Relaxed point defects in SrBe2P2 (P-3m1)

Each is one defect in a periodic cell, named by the atoms that it adds and removes. Nearby atoms may have rearranged, and its site needn't be the most stable one. Unless it was free, the lattice is the bulk crystal's, which may come from another functional.

P in place of one Be atom (Be19P21Sr10, charge +2, atomic moments summing to 0.5 μB), loosely relaxed in r2SCAN+rVV10:
50
Lattice="-5.7056 -3.2941 -6.9027 -5.7056 -3.2941 6.9027 -7.6075 6.5883 0" pbc="T T T"
P -9.509 -1.109 -4.875
P -11.381 2.173 -4.884
P -5.694 -1.112 -4.73
Be -7.727 -2.279 -4.311
Be -13.3 1.093 -4.268
Be -9.481 1.094 -4.277
Be -11.263 4.309 -4.319
Be -9.581 -1.038 -2.669
Be -15.206 2.108 -2.671
Be -11.452 2.121 -2.683
Be -7.708 2.236 -2.684
Be -13.302 -1.11 -2.635
P -5.716 -1.1 -2.555
P -7.656 -2.208 -2.055
P -5.729 1.166 -2.069
P -11.376 4.369 -2.075
P -9.506 -5.474 -2.029
P -11.389 -2.191 -2.024
P -13.321 1.098 -2.045
P -9.533 1.124 -2.045
Sr -13.301 -3.285 -0.002
Sr -9.515 -3.302 0.047
Sr -15.207 -0.013 -0.03
Sr -11.408 0.018 -0.014
Sr -7.642 0.027 0.042
Sr -3.786 0.002 0.024
Sr -13.297 3.262 0.045
Sr -9.495 3.292 0.037
Sr -5.714 3.315 0.021
Sr -7.596 6.571 -0.001
P -13.306 -1.083 2.017
P -9.496 -1.088 2.027
P -5.702 -1.105 2.017
P -15.184 2.185 2.027
P -11.395 2.189 2.046
P -7.59 2.196 2.048
P -9.509 5.472 2.027
Be -7.593 -2.191 2.637
Be -11.405 -2.035 2.585
Be -13.286 1.103 2.632
Be -9.5 1.116 2.641
Be -5.713 1.089 2.64
Be -11.421 4.378 2.639
Be -7.554 -4.323 4.227
Be -9.432 -1.073 4.233
Be -5.682 -1.084 4.262
Be -11.404 2.197 4.264
P -7.596 -2.18 4.871
P -13.336 1.106 4.868
P -9.512 1.081 4.87

Sr in place of one P atom (Be20P19Sr11, charge +1, atomic moments summing to 0.7 μB), loosely relaxed in r2SCAN+rVV10:
50
Lattice="-5.7056 -3.2941 -6.9027 -5.7056 -3.2941 6.9027 -7.6075 6.5883 0" pbc="T T T"
P -9.557 -1.08 -4.878
P -11.356 2.174 -4.9
Sr -5.722 -2.185 -4.327
Be -13.297 1.08 -4.255
Be -9.461 1.081 -4.258
Be -8.434 -2.616 -3.982
Be -10.591 3.996 -4.036
Be -13.32 -1.082 -2.662
Be -7.63 2.191 -2.685
Be -9.595 -1.038 -2.629
Be -15.217 2.143 -2.621
Be -11.407 2.176 -2.616
P -9.486 -5.473 -2.092
P -11.433 -2.155 -2.066
P -7.637 -2.155 -2.051
P -3.788 -2.142 -2.089
P -13.304 1.14 -2.061
P -9.518 1.122 -2.055
P -5.723 1.136 -2.058
Be -5.711 -0.995 -1.953
Sr -13.284 -3.309 -0.075
Sr -9.539 -3.284 -0.051
Sr -15.193 0.007 -0.057
Sr -9.502 3.299 -0.05
Sr -5.718 3.319 -0.052
Sr -5.696 -3.242 -0.003
Sr -11.42 0.007 -0.023
Sr -7.611 0.041 0.047
Sr -3.811 0.055 0.012
P -13.319 -1.111 1.985
P -9.509 -1.078 2.016
P -5.719 -1.084 2.042
P -15.142 2.201 1.975
P -11.387 2.203 1.993
P -7.608 2.245 2.012
P -9.542 5.467 2.007
Be -13.264 1.104 2.538
Be -7.608 -2.17 2.617
Be -5.762 1.129 2.612
Be -9.494 1.154 2.61
Be -11.458 4.364 2.601
Be -11.401 -1.791 2.739
Be -7.562 -4.334 4.214
Be -9.508 -1.061 4.241
Be -5.707 -1.058 4.242
Be -11.367 2.186 4.201
P -13.299 1.073 4.749
P -7.632 -2.176 4.808
P -9.501 1.117 4.835
Sr -13.307 3.214 6.592

Sr in place of one P atom (Be20P19Sr11, charge +3, atomic moments summing to 0.7 μB), relaxed in r2SCAN+rVV10:
50
Lattice="-5.7056 -3.2941 -6.9027 -5.7056 -3.2941 6.9027 -7.6075 6.5883 0" pbc="T T T"
P -9.551 -1.12 -4.936
P -11.376 2.111 -4.883
Be -8.014 -2.459 -4.278
Be -9.493 1.012 -4.249
Be -13.332 1.057 -4.246
Be -10.634 3.849 -3.997
Be -13.328 -1.108 -2.689
Be -9.554 -1.059 -2.721
Be -15.187 2.127 -2.716
Be -11.487 2.09 -2.633
Be -7.749 2.188 -2.639
P -7.533 -2.141 -2.244
P -11.429 -2.188 -2.111
P -3.829 -2.207 -2.07
P -17.121 1.079 -2.111
P -13.343 1.076 -2.054
P -9.558 1.081 -2.05
P -5.737 1.11 -2.04
Be -5.734 -1.104 -1.873
Sr -9.385 -3.221 -0.376
Sr -13.345 -3.301 -0.132
Sr -15.257 -0.031 -0.075
Sr -11.447 -0.029 -0.059
Sr -7.641 0.009 0.036
Sr -3.811 -0.019 0.034
Sr -13.327 3.258 0.019
Sr -9.537 3.26 -0.031
Sr -5.748 3.303 -0.044
P -7.67 -4.425 1.972
P -13.346 -1.101 2
P -9.549 -1.115 1.993
P -5.752 -1.143 2.018
P -11.437 2.161 1.987
P -7.628 2.2 1.999
P -9.519 5.419 1.978
Sr -10.681 -3.906 2.54
Be -13.313 1.108 2.59
Be -5.778 1.064 2.581
Be -9.521 1.152 2.6
Be -11.464 4.33 2.582
Be -7.608 -2.194 2.666
Be -11.472 -1.173 2.941
Be -5.709 -1.102 4.219
Be -11.429 2.182 4.203
Be -7.601 -4.349 4.274
Be -9.458 -1.099 4.283
P -7.628 -2.21 4.843
P -13.36 1.092 4.806
P -9.538 1.08 4.807
Sr -13.31 3.27 6.805

Sr in place of one P atom (Be20P19Sr11, charge +5), loosely relaxed in r2SCAN+rVV10:
50
Lattice="-5.7056 -3.2941 -6.9027 -5.7056 -3.2941 6.9027 -7.6075 6.5883 0" pbc="T T T"
P -9.508 -1.107 -4.927
P -11.391 2.128 -4.878
Be -8.097 -2.501 -4.205
Be -9.482 1.036 -4.233
Be -13.32 1.059 -4.226
Be -10.64 3.851 -3.987
Be -13.339 -1.114 -2.688
Be -9.573 -1.024 -2.705
Be -15.167 2.1 -2.7
Be -11.51 2.072 -2.639
Be -7.765 2.167 -2.637
P -7.512 -2.124 -2.222
P -11.421 -2.201 -2.104
P -3.862 -2.177 -2.078
P -17.127 1.088 -2.105
Be -5.734 -1.103 -1.957
P -13.349 1.056 -2.038
P -9.578 1.094 -2.042
P -5.726 1.068 -2.039
Sr -9.323 -3.195 -0.399
Sr -13.411 -3.231 -0.193
Sr -15.258 -0.031 -0.071
Sr -11.447 -0.05 -0.056
Sr -3.744 0.013 0.033
Sr -7.698 0.074 0.047
Sr -13.311 3.188 0.029
Sr -9.542 3.272 -0.017
Sr -5.75 3.266 -0.033
P -5.75 -1.14 1.949
P -7.684 -4.425 1.989
P -13.326 -1.116 2.016
P -9.55 -1.13 2.008
P -11.427 2.167 2.003
P -7.62 2.203 2.014
P -9.491 5.461 1.988
Sr -10.693 -3.913 2.49
Be -5.776 1.044 2.576
Be -13.294 1.109 2.597
Be -9.516 1.158 2.608
Be -11.488 4.346 2.575
Be -7.6 -2.19 2.658
Be -11.461 -1.174 2.957
Be -5.694 -1.09 4.198
Be -11.439 2.177 4.209
Be -7.599 -4.331 4.271
Be -9.435 -1.108 4.283
P -13.369 1.07 4.804
P -9.562 1.072 4.805
P -7.59 -2.191 4.852
Sr -13.306 3.19 6.741

Sr in place of one P atom (Be20P19Sr11, charge +2, atomic moments summing to 0.3 μB), loosely relaxed in r2SCAN+rVV10:
50
Lattice="-5.7056 -3.2941 -6.9027 -5.7056 -3.2941 6.9027 -7.6075 6.5883 0" pbc="T T T"
P -9.544 -1.111 -4.928
P -11.388 2.11 -4.885
Be -7.989 -2.452 -4.271
Be -9.512 1.018 -4.257
Be -13.329 1.053 -4.257
Be -10.622 3.843 -3.99
Be -13.327 -1.102 -2.687
Be -9.553 -1.078 -2.72
Be -15.203 2.13 -2.715
Be -11.469 2.104 -2.629
Be -7.737 2.197 -2.637
P -7.55 -2.156 -2.207
P -11.432 -2.187 -2.114
P -17.127 1.081 -2.111
P -13.34 1.083 -2.061
P -9.55 1.076 -2.055
P -11.426 4.375 -2.06
P -5.742 1.109 -2.035
Be -5.734 -1.108 -1.876
Sr -9.41 -3.225 -0.356
Sr -13.336 -3.309 -0.118
Sr -15.252 -0.022 -0.073
Sr -11.447 -0.029 -0.057
Sr -7.645 0.008 0.03
Sr -3.808 -0.009 0.026
Sr -13.327 3.261 0.014
Sr -9.526 3.263 -0.034
Sr -5.744 3.298 -0.049
P -13.368 -1.092 2.002
P -9.56 -1.113 1.996
P -5.74 -1.135 2.019
P -15.262 2.168 1.973
P -11.432 2.166 1.99
P -7.619 2.197 1.996
P -9.523 5.409 1.988
Sr -10.673 -3.926 2.522
Be -7.605 -2.189 2.648
Be -13.323 1.112 2.584
Be -9.515 1.146 2.593
Be -5.765 1.082 2.576
Be -11.446 4.33 2.576
Be -11.488 -1.196 2.943
Be -5.713 -1.1 4.228
Be -11.426 2.181 4.205
Be -7.603 -4.367 4.273
Be -9.484 -1.09 4.28
P -7.637 -2.21 4.824
P -13.354 1.094 4.804
P -9.535 1.088 4.805
Sr -13.332 3.266 6.811

Sr in place of one P atom (Be20P19Sr11, charge +4, atomic moments summing to 0.3 μB), relaxed in r2SCAN+rVV10:
50
Lattice="-5.7056 -3.2941 -6.9027 -5.7056 -3.2941 6.9027 -7.6075 6.5883 0" pbc="T T T"
P -9.515 -1.115 -4.924
P -11.378 2.107 -4.868
Be -8.01 -2.46 -4.241
Be -9.488 1.022 -4.235
Be -13.326 1.054 -4.236
Be -10.65 3.853 -3.992
Be -13.337 -1.116 -2.693
Be -9.569 -1.038 -2.713
Be -15.184 2.108 -2.709
Be -11.507 2.074 -2.633
Be -7.765 2.183 -2.631
P -7.531 -2.134 -2.203
P -11.425 -2.195 -2.128
P -3.854 -2.191 -2.064
P -17.124 1.083 -2.13
Be -5.744 -1.108 -1.954
P -13.355 1.058 -2.044
P -9.577 1.091 -2.038
P -5.737 1.086 -2.027
Sr -9.385 -3.227 -0.385
Sr -13.35 -3.278 -0.145
Sr -15.266 -0.047 -0.072
Sr -11.459 -0.045 -0.061
Sr -7.694 0.041 0.039
Sr -3.755 0.016 0.036
Sr -13.326 3.194 0.02
Sr -9.545 3.267 -0.016
Sr -5.741 3.299 -0.029
P -5.749 -1.142 1.947
P -13.342 -1.104 2.015
P -9.551 -1.11 2.003
P -15.28 2.156 1.984
P -11.439 2.157 1.991
P -7.629 2.2 2.004
P -9.499 5.446 1.988
Sr -10.663 -3.88 2.505
Be -7.604 -2.193 2.647
Be -13.308 1.099 2.605
Be -5.772 1.056 2.568
Be -9.525 1.153 2.609
Be -11.473 4.335 2.568
Be -11.471 -1.165 2.955
Be -5.696 -1.093 4.194
Be -11.429 2.178 4.203
Be -7.591 -4.34 4.27
Be -9.442 -1.102 4.283
P -7.601 -2.197 4.832
P -13.359 1.083 4.819
P -9.549 1.072 4.812
Sr -13.296 3.263 6.794

Be in place of one P atom (Be21P19Sr10, charge +1), loosely relaxed in r2SCAN+rVV10:
50
Lattice="-5.7056 -3.2941 -6.9027 -5.7056 -3.2941 6.9027 -7.6075 6.5883 0" pbc="T T T"
P -9.491 -1.138 -4.864
P -11.3 2.079 -4.926
Be -11.031 4.166 -4.498
Be -5.155 -1.299 -4.324
Be -9.452 1.032 -4.263
Be -13.269 1.083 -4.278
Be -7.845 -2.334 -4.129
Be -7.621 -4.398 -2.656
Be -13.339 -1.09 -2.654
Be -11.475 2.227 -2.742
Be -9.599 -1.044 -2.63
Be -7.685 2.259 -2.624
Be -5.994 -0.838 -2.519
P -4.033 -2.015 -2.432
P -9.509 -5.468 -2.072
P -13.328 1.128 -2.067
P -11.445 -2.184 -2.033
P -7.697 -2.132 -2.014
P -9.577 1.163 -2.039
P -5.807 1.203 -1.927
Sr -5.648 -3.254 -0.082
Sr -15.173 -0.031 -0.056
Sr -9.547 3.345 -0.064
Sr -9.522 -3.351 0.029
Sr -13.256 -3.34 0.035
Sr -18.951 0.029 0.001
Sr -11.405 -0.007 0.005
Sr -3.811 0.01 -0.035
Sr -5.724 3.32 0.007
Sr -7.688 0.003 0.051
P -15.045 2.164 1.942
P -5.689 -1.118 2.012
P -11.355 2.187 2.012
P -7.606 2.18 2.025
P -9.457 5.512 2.014
P -13.271 -1.151 2.05
P -9.522 -1.208 2.079
Be -7.57 -2.233 2.621
Be -13.226 1.081 2.612
Be -5.723 1.064 2.632
Be -11.404 4.371 2.623
Be -9.497 1.08 2.657
Be -11.456 -2.186 2.813
Be -7.646 -4.317 4.149
Be -5.715 -1.078 4.246
Be -11.432 2.211 4.239
Be -9.533 -1.072 4.285
P -13.374 1.148 4.843
P -7.62 -2.17 4.863
P -9.531 1.101 4.873

Be in place of one P atom (Be21P19Sr10, charge +3), loosely relaxed in r2SCAN+rVV10:
50
Lattice="-5.7056 -3.2941 -6.9027 -5.7056 -3.2941 6.9027 -7.6075 6.5883 0" pbc="T T T"
P -9.452 -1.069 -4.898
P -11.437 2.226 -4.87
Be -13.284 0.979 -4.331
Be -7.75 -2.261 -4.182
Be -9.444 1.088 -4.226
Be -11.197 4.309 -4.185
Be -13.277 3.185 -3.671
Be -5.726 -1.142 -2.758
Be -13.32 -1.075 -2.711
Be -9.54 -1.06 -2.677
Be -7.635 2.223 -2.664
Be -7.722 -4.369 -2.609
Be -11.316 2.192 -2.612
P -5.713 1.058 -2.157
P -3.852 -2.191 -2.067
P -13.326 1.227 -2.109
P -9.549 -5.437 -2.019
P -7.603 -2.175 -2.043
P -11.418 -2.131 -2.049
P -9.495 1.118 -2.041
Sr -5.702 3.295 -0.075
Sr -9.528 -3.256 -0.002
Sr -5.714 -3.251 0.028
Sr -13.314 -3.237 -0.046
Sr -7.571 0.022 -0.029
Sr -3.822 0.021 -0.03
Sr -15.218 0.052 -0.042
Sr -11.428 0.065 -0.027
Sr -9.501 3.322 -0.006
P -7.639 -4.353 2.013
P -5.689 -1.068 2.034
P -13.333 -1.03 1.998
P -9.493 -1.034 2.002
P -7.573 2.187 1.985
P -11.406 2.253 2.037
P -1.827 -1.054 2.052
Be -7.61 -2.148 2.645
Be -5.678 1.109 2.626
Be -13.323 1.165 2.624
Be -9.509 1.156 2.619
Be -3.864 -2.205 2.682
Be -11.415 -1.672 2.734
Be -7.595 -4.342 4.224
Be -9.481 -1.071 4.233
Be -5.729 -1.039 4.254
Be -11.418 2.227 4.251
P -13.332 1.127 4.848
P -9.506 1.144 4.845
P -7.621 -2.159 4.861
Sr -5.723 -3.279 6.836

Be in place of one P atom (Be21P19Sr10, charge +5), loosely relaxed in r2SCAN+rVV10:
50
Lattice="-5.7056 -3.2941 -6.9027 -5.7056 -3.2941 6.9027 -7.6075 6.5883 0" pbc="T T T"
P -9.549 -1.034 -4.922
P -11.411 2.23 -4.882
Be -13.265 0.987 -4.301
Be -8.085 -2.353 -4.161
Be -9.421 1.111 -4.215
Be -10.885 4.179 -4.195
Be -13.254 3.046 -3.34
Be -13.33 -1.115 -2.723
Be -9.61 -1.025 -2.69
Be -7.668 2.224 -2.671
Be -7.697 -4.424 -2.609
Be -11.338 2.091 -2.618
Be -5.766 -1.02 -2.453
P -3.96 -2.2 -2.219
P -7.577 -2.159 -2.123
P -11.427 -2.143 -2.06
P -5.718 1.1 -2.119
P -13.324 1.162 -2.078
P -9.525 -5.445 -2.037
P -9.504 1.111 -2.03
Sr -13.344 -3.236 -0.095
Sr -9.511 -3.212 -0.06
Sr -5.713 3.321 -0.09
Sr -15.212 0.023 -0.048
Sr -11.409 0.045 -0.005
Sr -7.622 0.049 0.013
Sr -3.779 0.046 -0.008
Sr -13.285 3.3 0.038
Sr -9.53 3.35 -0.029
P -7.574 -4.341 1.967
P -5.703 -1.065 2.01
P -13.313 -1.049 1.995
P -9.484 -1.03 2.008
P -1.761 -0.978 2.048
P -7.598 2.22 1.976
P -11.392 2.261 2.015
Be -7.6 -2.13 2.647
Be -5.738 1.111 2.615
Be -13.263 1.164 2.589
Be -9.511 1.188 2.608
Be -3.934 -2.216 2.686
Be -11.398 -1.588 2.76
Be -7.509 -4.265 4.156
Be -9.453 -1.057 4.238
Be -5.715 -1.032 4.235
Be -11.403 2.217 4.227
P -13.346 1.127 4.804
P -9.513 1.136 4.822
P -7.608 -2.157 4.853
Sr -13.298 3.296 6.769

Be in place of one P atom (Be21P19Sr10, charge -1, atomic moments summing to 0.7 μB), loosely relaxed in r2SCAN+rVV10:
50
Lattice="-5.7056 -3.2941 -6.9027 -5.7056 -3.2941 6.9027 -7.6075 6.5883 0" pbc="T T T"
Sr -13.272 3.304 -6.843
P -11.307 2.08 -4.894
P -9.455 -1.161 -4.835
Be -5.398 -1.293 -4.564
Be -11.122 4.234 -4.475
Be -9.462 1.019 -4.264
Be -13.269 1.073 -4.277
Be -7.564 -2.221 -4.163
Be -11.491 2.242 -2.703
Be -7.668 -4.383 -2.638
Be -13.354 -1.111 -2.625
Be -9.598 -1.1 -2.607
Be -6.024 -0.956 -2.567
Be -7.664 2.23 -2.606
P -4.027 -2.06 -2.353
P -9.539 -5.494 -2.053
P -11.468 -2.202 -2.027
P -7.744 -2.177 -1.958
P -13.353 1.12 -2.047
P -9.58 1.145 -2.026
P -5.798 1.145 -1.964
Sr -5.675 -3.241 -0.065
Sr -15.182 -0.009 -0.022
Sr -11.42 -0.027 0.025
Sr -7.643 -0.013 0.045
Sr -3.826 -0.021 -0.041
Sr -9.543 3.346 -0.034
Sr -5.69 3.27 0.017
Sr -13.256 -3.361 0.113
Sr -9.54 -3.368 0.095
P -5.673 -1.118 2.038
P -15.045 2.164 1.982
P -11.343 2.161 2.032
P -7.582 2.189 2.041
P -9.469 5.477 2.043
P -13.271 -1.148 2.065
P -9.488 -1.142 2.079
Be -7.56 -2.224 2.633
Be -13.222 1.083 2.629
Be -5.676 1.081 2.647
Be -11.369 4.362 2.628
Be -11.392 -2.227 2.739
Be -9.457 1.085 2.654
Be -7.672 -4.356 4.188
Be -9.556 -1.089 4.289
Be -5.74 -1.104 4.277
Be -11.446 2.186 4.264
P -7.644 -2.19 4.863
P -13.374 1.119 4.863
P -9.535 1.088 4.896

Be in place of one P atom (Be21P19Sr10, charge -3), loosely relaxed in r2SCAN+rVV10:
50
Lattice="-5.7056 -3.2941 -6.9027 -5.7056 -3.2941 6.9027 -7.6075 6.5883 0" pbc="T T T"
Sr -5.699 -3.267 -6.814
P -9.495 -1.125 -4.85
Be -5.64 -1.103 -4.923
P -11.358 2.132 -4.837
Be -11.34 4.383 -4.387
Be -7.493 -2.172 -4.295
Be -13.278 1.076 -4.284
Be -9.498 1.059 -4.267
Be -5.847 -1.071 -2.728
Be -7.671 -4.365 -2.637
Be -13.348 -1.101 -2.625
Be -9.549 -1.137 -2.621
Be -11.441 2.228 -2.638
Be -7.615 2.211 -2.616
P -9.547 -5.489 -2.058
P -11.456 -2.194 -2.055
P -3.883 -2.15 -2.126
P -7.683 -2.199 -2.022
P -13.342 1.111 -2.034
P -9.534 1.104 -2.021
P -5.743 1.104 -2.041
Sr -5.697 -3.266 -0.032
Sr -11.413 -0.063 0.019
Sr -15.249 0.022 0.017
Sr -7.59 -0.013 -0.009
Sr -3.777 0.008 -0.023
Sr -9.521 3.312 -0.022
Sr -5.695 3.283 -0.001
Sr -13.257 -3.333 0.093
Sr -9.521 -3.29 0.07
P -5.654 -1.097 2.039
P -15.117 2.22 2.032
P -11.369 2.155 2.028
P -7.584 2.208 2.028
P -9.486 5.443 2.048
P -13.332 -1.081 2.067
P -9.446 -1.067 2.057
Be -11.369 -2.249 2.567
Be -7.562 -2.181 2.631
Be -13.28 1.115 2.63
Be -9.442 1.107 2.616
Be -5.676 1.122 2.631
Be -11.362 4.357 2.623
Be -7.647 -4.386 4.246
Be -9.551 -1.093 4.262
Be -5.735 -1.1 4.288
Be -11.444 2.195 4.267
P -7.627 -2.186 4.849
P -13.341 1.118 4.867
P -9.532 1.106 4.877

Be in place of one P atom (Be21P19Sr10, charge +2, atomic moments summing to 0.5 μB), loosely relaxed in r2SCAN+rVV10:
50
Lattice="-5.7056 -3.2941 -6.9027 -5.7056 -3.2941 6.9027 -7.6075 6.5883 0" pbc="T T T"
P -9.5 -1.126 -4.878
P -11.319 2.093 -4.921
Be -5.048 -1.265 -4.257
Be -9.443 1.036 -4.266
Be -13.294 1.079 -4.265
Be -10.899 4.081 -4.348
Be -7.89 -2.359 -4.146
Be -13.343 -1.093 -2.661
Be -15.229 2.175 -2.657
Be -11.485 2.181 -2.72
Be -9.606 -1.04 -2.643
Be -7.694 2.25 -2.64
Be -5.991 -0.888 -2.46
P -3.996 -2.043 -2.372
P -9.517 -5.466 -2.059
P -13.334 1.121 -2.065
P -11.447 -2.181 -2.044
P -7.694 -2.141 -2.037
P -9.576 1.157 -2.047
P -5.785 1.174 -1.986
Sr -15.167 -0.023 -0.073
Sr -13.278 3.312 -0.058
Sr -9.542 3.34 -0.05
Sr -13.286 -3.306 -0.003
Sr -9.509 -3.315 -0.03
Sr -18.976 0.017 -0.022
Sr -11.428 -0.01 -0.01
Sr -7.674 0.021 0.046
Sr -3.821 0.016 -0.02
Sr -5.737 3.306 -0.02
P -13.277 -1.142 2.038
P -5.702 -1.117 2.006
P -15.095 2.169 1.958
P -11.379 2.192 2.009
P -7.611 2.191 2.017
P -9.474 5.504 2.011
P -9.513 -1.188 2.056
Be -7.578 -2.214 2.635
Be -13.229 1.071 2.617
Be -9.508 1.1 2.649
Be -5.736 1.069 2.626
Be -11.429 4.37 2.626
Be -11.427 -2.092 2.756
Be -7.615 -4.298 4.184
Be -5.713 -1.072 4.241
Be -11.431 2.215 4.24
Be -9.514 -1.069 4.269
P -13.371 1.145 4.84
P -7.618 -2.166 4.867
P -9.537 1.1 4.859

Be in place of one P atom (Be21P19Sr10, charge +4, atomic moments summing to 0.3 μB), loosely relaxed in r2SCAN+rVV10:
50
Lattice="-5.7056 -3.2941 -6.9027 -5.7056 -3.2941 6.9027 -7.6075 6.5883 0" pbc="T T T"
P -9.51 -1.047 -4.915
P -11.435 2.227 -4.873
Be -13.289 0.997 -4.32
Be -7.949 -2.322 -4.18
Be -9.445 1.109 -4.224
Be -11.029 4.235 -4.19
Be -13.276 3.133 -3.406
Be -13.316 -1.092 -2.725
Be -9.563 -1.046 -2.696
Be -7.642 2.226 -2.67
Be -7.71 -4.407 -2.612
Be -5.728 -1.063 -2.595
Be -11.314 2.135 -2.621
P -7.568 -2.176 -2.097
P -3.89 -2.2 -2.136
P -11.413 -2.137 -2.058
P -5.709 1.084 -2.135
P -13.32 1.202 -2.093
P -9.541 -5.443 -2.025
P -9.489 1.109 -2.038
Sr -13.338 -3.23 -0.079
Sr -5.718 3.32 -0.086
Sr -5.686 -3.258 0.038
Sr -9.512 -3.248 -0.033
Sr -15.219 0.036 -0.048
Sr -7.583 0.036 -0.007
Sr -3.808 0.021 -0.023
Sr -11.423 0.059 -0.016
Sr -9.519 3.326 -0.017
P -7.604 -4.345 1.987
P -5.697 -1.066 2.023
P -13.329 -1.033 1.996
P -9.494 -1.032 2.003
P -1.825 -1.039 2.049
P -7.589 2.207 1.977
P -11.399 2.254 2.027
Be -7.607 -2.138 2.645
Be -5.717 1.113 2.616
Be -13.296 1.168 2.606
Be -9.511 1.17 2.61
Be -3.879 -2.2 2.675
Be -11.414 -1.636 2.745
Be -7.556 -4.31 4.187
Be -9.464 -1.059 4.233
Be -5.719 -1.038 4.243
Be -11.408 2.224 4.238
P -13.338 1.129 4.827
P -9.505 1.144 4.831
P -7.615 -2.161 4.854
Sr -5.716 -3.292 6.809

Be in place of one P atom (Be21P19Sr10, charge -2, atomic moments summing to 0.4 μB), relaxed in r2SCAN+rVV10:
50
Lattice="-5.7056 -3.2941 -6.9027 -5.7056 -3.2941 6.9027 -7.6075 6.5883 0" pbc="T T T"
Sr -13.294 3.303 -6.842
Be -5.632 -1.158 -4.899
P -9.518 -1.136 -4.859
P -11.358 2.13 -4.846
Be -7.542 -2.19 -4.368
Be -11.325 4.376 -4.407
Be -9.499 1.05 -4.27
Be -13.291 1.078 -4.28
Be -7.655 -4.361 -2.655
Be -5.803 -0.979 -2.712
Be -13.341 -1.095 -2.63
Be -9.549 -1.115 -2.632
Be -11.442 2.237 -2.647
Be -7.625 2.216 -2.611
P -9.537 -5.48 -2.055
P -7.664 -2.17 -2.068
P -3.877 -2.13 -2.129
P -11.45 -2.19 -2.039
P -13.342 1.116 -2.037
P -9.542 1.11 -2.027
P -5.738 1.13 -1.983
Sr -5.683 -3.254 -0.042
Sr -15.232 0.013 0.009
Sr -11.421 -0.037 0.016
Sr -7.607 -0.018 0.009
Sr -3.773 -0.005 -0.015
Sr -9.519 3.31 -0.028
Sr -5.697 3.299 0.014
Sr -13.274 -3.326 0.091
Sr -9.518 -3.313 0.063
P -5.663 -1.103 2.032
P -15.1 2.207 2.026
P -11.374 2.156 2.025
P -7.596 2.193 2.032
P -9.499 5.433 2.031
P -13.312 -1.107 2.075
P -9.476 -1.097 2.066
Be -7.563 -2.191 2.629
Be -13.266 1.103 2.626
Be -9.466 1.097 2.63
Be -5.691 1.105 2.632
Be -11.37 4.352 2.625
Be -11.388 -2.251 2.688
Be -7.643 -4.382 4.238
Be -9.539 -1.085 4.279
Be -5.729 -1.094 4.275
Be -11.437 2.197 4.264
P -7.62 -2.181 4.848
P -13.336 1.116 4.864
P -9.526 1.108 4.881
